Relaxed surfaces of AgSbTeO6 (P312)

Miller indices refer to the conventional cell with roughly a = 5.2 Å, c = 5.2 Å. A slab's termination, or an adsorbate's site, needn't be the most stable one. Unless it was free, the lattice is the bulk crystal's, which may come from another functional.

A (0001) slab with H2O added as an adsorbate (8 Ag, 2 H, 49 O, 8 Sb and 8 Te atoms), relaxed in r2SCAN with the first 22 atoms held:
75
Lattice="5.2493 9.0921 0 -5.2493 9.0921 0 0 0 24.8037" pbc="T T F"
Ag -0.029 9.085 6.424
Ag 5.222 9.085 6.421
O 0.97 7.317 7.449
O -2.079 9.118 7.418
O 3.171 9.119 7.418
O -4.226 10.832 7.438
O 1.023 10.834 7.437
O -1.661 11.859 7.444
O 3.588 11.86 7.444
O 0.97 16.41 7.449
O 0.615 4.586 7.482
O -1.594 6.283 7.455
O 0.613 13.679 7.48
O -1.595 15.376 7.455
Sb -0.027 3.05 8.542
Te -0.026 6.043 8.549
Te -2.635 10.624 8.546
Te 2.613 10.625 8.546
Sb -0.028 12.143 8.542
Te -0.027 15.135 8.548
Sb -2.634 7.553 8.562
Sb 2.615 7.554 8.562
O 1.574 6.247 9.649
O -0.958 7.378 9.639
O -3.293 9.13 9.609
O 1.955 9.13 9.609
O -1.024 10.762 9.624
O 4.224 10.763 9.625
O -3.608 11.899 9.633
O 1.64 11.898 9.634
O 1.573 15.338 9.647
O -0.959 16.471 9.638
O -0.682 4.582 9.66
O -0.684 13.674 9.66
Ag 2.61 13.645 11.15
Ag 2.598 4.554 11.156
Ag -5.239 9.081 11.16
Ag 0.023 9.09 11.162
O -4.212 10.784 12.643
O -1.655 11.904 12.649
O 0.649 4.587 12.69
O -1.603 6.225 12.7
O 0.979 7.353 12.697
O -1.937 9.128 12.663
O 3.294 9.131 12.658
O 1.039 10.791 12.674
O 3.57 11.924 12.677
O 0.678 13.688 12.689
O -1.596 15.331 12.673
O 0.988 16.456 12.689
Sb 0.005 3.006 13.741
Te -2.612 10.599 13.744
Sb 0.005 12.119 13.737
Te 0.009 6.071 13.775
Sb -2.596 7.6 13.786
Sb 2.652 7.594 13.778
Te 2.642 10.589 13.771
Te 0.006 15.174 13.763
O -3.231 9.148 14.841
O 2.004 9.13 14.841
O -3.586 11.889 14.822
O -0.555 4.567 14.894
O 1.616 6.257 14.874
O -0.961 7.309 14.885
O 4.216 10.831 14.857
O -1.043 10.852 14.864
O 1.64 11.866 14.868
O -0.584 13.674 14.859
O 1.594 15.382 14.883
O -0.963 16.413 14.869
Ag -2.605 4.54 15.888
Ag 2.59 4.664 16.121
H -1.457 11.469 16.603
O -1.827 11.984 17.348
H -2.543 11.434 17.68

A (0001) slab with NH3 added as an adsorbate (8 Ag, 3 H, 1 N, 48 O, 8 Sb and 8 Te atoms), relaxed in r2SCAN with the first 22 atoms held:
76
Lattice="5.2493 9.0921 0 -5.2493 9.0921 0 0 0 24.8037" pbc="T T F"
Ag -0.029 9.085 6.424
Ag 5.222 9.085 6.421
O 0.97 7.317 7.449
O -2.079 9.118 7.418
O 3.171 9.119 7.418
O -4.226 10.832 7.438
O 1.023 10.834 7.437
O -1.661 11.859 7.444
O 3.588 11.86 7.444
O 0.97 16.41 7.449
O 0.615 4.586 7.482
O -1.594 6.283 7.455
O 0.613 13.679 7.48
O -1.595 15.376 7.455
Sb -0.027 3.05 8.542
Te -0.026 6.043 8.549
Te -2.635 10.624 8.546
Te 2.613 10.625 8.546
Sb -0.028 12.143 8.542
Te -0.027 15.135 8.548
Sb -2.634 7.553 8.562
Sb 2.615 7.554 8.562
O 1.574 6.247 9.648
O -0.958 7.379 9.638
O -3.293 9.13 9.61
O 1.956 9.131 9.61
O -1.024 10.764 9.626
O 4.224 10.764 9.626
O -3.609 11.896 9.635
O 1.64 11.897 9.635
O 1.574 15.337 9.646
O -0.959 16.47 9.639
O -0.683 4.581 9.661
O -0.683 13.674 9.66
Ag 2.622 4.56 11.149
Ag -5.222 9.121 11.159
Ag 0.033 9.103 11.161
Ag 2.607 13.647 11.153
O -1.631 2.847 12.664
O 0.712 4.611 12.7
O -1.568 6.263 12.664
O -4.258 7.394 12.661
O 0.999 7.385 12.694
O -1.914 9.156 12.664
O 3.319 9.155 12.661
O -4.171 10.816 12.682
O 1.074 10.83 12.684
O -1.647 11.952 12.691
O 0.667 13.71 12.689
O -1.594 15.341 12.704
Sb 0.034 3.042 13.756
Te 0.023 6.094 13.762
Sb -2.586 7.613 13.756
Sb 2.664 7.63 13.787
Te -2.571 10.612 13.779
Te 2.682 10.626 13.767
Sb 0.033 12.142 13.756
Te 0.032 15.209 13.763
O -3.62 6.292 14.843
O -3.204 9.149 14.845
O 2.031 9.177 14.844
O -1.003 1.765 14.861
O -0.554 4.602 14.87
O 1.601 6.333 14.9
O -0.952 7.338 14.871
O -0.998 10.866 14.872
O -3.577 11.878 14.886
O 1.699 11.931 14.859
O -0.522 13.702 14.9
O -0.946 16.44 14.878
Ag -2.578 13.665 15.835
Ag 2.545 13.428 16.213
H -1.471 6.56 16.762
N -1.964 5.992 17.454
H -2.705 6.57 17.831
H -1.319 5.783 18.205

A (0001) slab with NH3 added as an adsorbate (8 Ag, 3 H, 1 N, 48 O, 8 Sb and 8 Te atoms), relaxed in r2SCAN with the first 22 atoms held:
76
Lattice="5.2493 9.0921 0 -5.2493 9.0921 0 0 0 24.8037" pbc="T T F"
Ag -0.029 9.085 6.424
Ag 5.222 9.085 6.421
O 0.97 7.317 7.449
O -2.079 9.118 7.418
O 3.171 9.119 7.418
O -4.226 10.832 7.438
O 1.023 10.834 7.437
O -1.661 11.859 7.444
O 3.588 11.86 7.444
O 0.97 16.41 7.449
O 0.615 4.586 7.482
O -1.594 6.283 7.455
O 0.613 13.679 7.48
O -1.595 15.376 7.455
Sb -0.027 3.05 8.542
Te -0.026 6.043 8.549
Te -2.635 10.624 8.546
Te 2.613 10.625 8.546
Sb -0.028 12.143 8.542
Te -0.027 15.135 8.548
Sb -2.634 7.553 8.562
Sb 2.615 7.554 8.562
O 1.574 6.247 9.648
O -0.958 7.379 9.637
O -3.293 9.13 9.609
O 1.955 9.131 9.61
O -1.024 10.764 9.626
O 4.225 10.763 9.625
O -3.609 11.897 9.634
O 1.64 11.898 9.635
O 1.574 15.336 9.646
O -0.959 16.47 9.638
O -0.683 4.581 9.66
O -0.684 13.674 9.66
Ag 2.609 4.549 11.148
Ag -5.233 9.11 11.159
Ag 0.024 9.094 11.163
Ag 2.598 13.639 11.155
O 0.686 4.593 12.695
O -1.587 6.248 12.655
O 0.981 7.365 12.691
O -1.942 9.14 12.654
O 3.301 9.133 12.661
O -4.197 10.8 12.676
O 1.051 10.802 12.685
O -1.669 11.932 12.687
O 3.591 11.919 12.663
O 0.647 13.683 12.684
O -1.613 15.317 12.698
O 0.97 16.462 12.653
Sb -2.608 7.595 13.747
Sb 0.008 3.024 13.752
Te 0.002 6.077 13.758
Sb 2.647 7.606 13.783
Te -2.598 10.594 13.773
Te 2.66 10.601 13.769
Sb 0.01 12.117 13.756
Te 0.014 15.183 13.757
O -3.231 9.127 14.835
O 2.013 9.15 14.845
O 1.612 15.361 14.83
O -0.585 4.584 14.861
O 1.582 6.307 14.892
O -0.978 7.316 14.866
O -1.026 10.842 14.867
O 4.225 10.837 14.859
O -3.602 11.861 14.879
O 1.673 11.9 14.862
O -0.54 13.679 14.896
O -0.962 16.413 14.872
Ag -2.597 13.643 15.836
Ag 2.532 13.423 16.191
H -1.505 6.555 16.841
N -2.072 5.995 17.478
H -2.862 6.568 17.747
H -1.527 5.802 18.308

A (0001) slab (8 Ag, 48 O, 8 Sb and 8 Te atoms), relaxed in r2SCAN with the first 22 atoms held:
72
Lattice="5.2493 9.0921 0 -5.2493 9.0921 0 0 0 24.8037" pbc="T T F"
Ag -0.029 9.085 6.424
Ag 5.222 9.085 6.421
O 0.97 7.317 7.449
O -2.079 9.118 7.418
O 3.171 9.119 7.418
O -4.226 10.832 7.438
O 1.023 10.834 7.437
O -1.661 11.859 7.444
O 3.588 11.86 7.444
O 0.97 16.41 7.449
O 0.615 4.586 7.482
O -1.594 6.283 7.455
O 0.613 13.679 7.48
O -1.595 15.376 7.455
Sb -0.027 3.05 8.542
Te -0.026 6.043 8.549
Te -2.635 10.624 8.546
Te 2.613 10.625 8.546
Sb -0.028 12.143 8.542
Te -0.027 15.135 8.548
Sb -2.634 7.553 8.562
Sb 2.615 7.554 8.562
O 1.574 6.246 9.648
O -0.958 7.378 9.639
O -3.294 9.13 9.609
O 1.954 9.131 9.609
O -1.024 10.763 9.625
O 4.225 10.763 9.625
O -3.608 11.897 9.634
O 1.64 11.899 9.634
O 1.574 15.338 9.647
O -0.958 16.471 9.639
O -0.682 4.582 9.661
O -0.684 13.674 9.66
Ag 2.598 4.548 11.152
Ag -5.229 9.094 11.163
Ag 0.016 9.09 11.163
Ag 2.598 13.641 11.153
O 0.662 4.586 12.705
O -1.607 6.221 12.688
O 0.977 7.354 12.68
O -1.95 9.13 12.655
O 3.3 9.131 12.653
O -4.207 10.795 12.667
O 1.043 10.796 12.667
O -1.674 11.927 12.676
O 3.575 11.928 12.677
O 0.662 13.678 12.707
O -1.607 15.311 12.689
O 0.976 16.445 12.68
Sb 0.001 3.01 13.754
Te 0.004 6.081 13.768
Sb -2.604 7.598 13.773
Sb 2.645 7.598 13.771
Te -2.606 10.591 13.766
Te 2.643 10.591 13.766
Sb 0.001 12.102 13.753
Te 0.003 15.172 13.769
O -3.248 9.134 14.832
O 2.001 9.134 14.831
O -0.556 4.577 14.896
O 1.594 6.288 14.875
O -0.97 7.317 14.869
O -1.038 10.831 14.859
O 4.211 10.832 14.859
O -3.603 11.866 14.866
O 1.646 11.865 14.866
O -0.555 13.668 14.897
O 1.595 15.379 14.877
O -0.971 16.409 14.87
Ag -2.604 4.54 15.892
Ag -2.605 13.633 15.894
